Relaxed surfaces of Na2Si2O5 (Pbcm)

Miller indices refer to the conventional cell with roughly a = 6.6 Å, b = 5.0 Å, c = 15.1 Å. A slab's termination, or an adsorbate's site, needn't be the most stable one. Unless it was free, the lattice is the bulk crystal's, which may come from another functional.

A (100) slab (16 Na, 40 O and 16 Si atoms), relaxed in r2SCAN:
72
Lattice="4.9847 0 0 0 15.2633 0 0 0 26.1006" pbc="T T F"
Na 2.562 0.959 7.448
Na 2.562 6.672 7.448
Na 4.915 8.591 7.448
Na 4.915 14.304 7.448
O 4.88 1.246 7.611
O 4.88 6.386 7.611
O 2.597 8.878 7.611
O 2.597 14.017 7.611
O 0.053 3.816 8.274
O 2.439 11.447 8.274
Si 0.192 2.272 8.772
Si 0.192 5.36 8.772
Si 2.3 9.903 8.772
Si 2.3 12.992 8.772
O 1.738 2.042 9.313
O 1.738 5.589 9.313
O 0.755 9.674 9.313
O 0.755 13.221 9.313
O 4.23 2.096 10.109
O 4.23 5.535 10.109
O 3.247 9.728 10.109
O 3.247 13.167 10.109
Si 2.681 2.273 10.643
Si 2.681 5.359 10.643
Si 4.796 9.904 10.643
Si 4.796 12.99 10.643
O 2.474 3.816 11.124
O 0.018 11.447 11.124
O 2.419 1.244 11.815
O 2.419 6.388 11.815
O 0.073 8.875 11.815
O 0.073 14.02 11.815
Na 0.074 1.061 12.01
Na 0.074 6.571 12.01
Na 2.419 8.693 12.01
Na 2.419 14.202 12.01
Na 2.566 1.061 14.091
Na 2.566 6.571 14.091
Na 4.911 8.693 14.091
Na 4.911 14.202 14.091
O 4.911 1.244 14.286
O 4.911 6.388 14.286
O 2.566 8.875 14.286
O 2.566 14.02 14.286
O 4.967 3.816 14.976
O 2.51 11.447 14.976
Si 0.189 2.273 15.457
Si 0.189 5.359 15.457
Si 2.303 9.904 15.457
Si 2.303 12.99 15.457
O 1.738 2.096 15.992
O 1.738 5.535 15.992
O 0.754 9.728 15.992
O 0.754 13.167 15.992
O 4.23 2.042 16.787
O 4.23 5.589 16.787
O 3.247 9.674 16.787
O 3.247 13.221 16.787
Si 2.684 2.272 17.329
Si 2.684 5.36 17.329
Si 4.793 9.903 17.329
Si 4.793 12.992 17.329
O 2.546 3.816 17.826
O 4.931 11.447 17.826
O 2.388 1.246 18.49
O 2.388 6.386 18.49
O 0.104 8.878 18.49
O 0.104 14.017 18.49
Na 0.069 0.959 18.653
Na 0.069 6.672 18.653
Na 2.423 8.591 18.653
Na 2.423 14.304 18.653
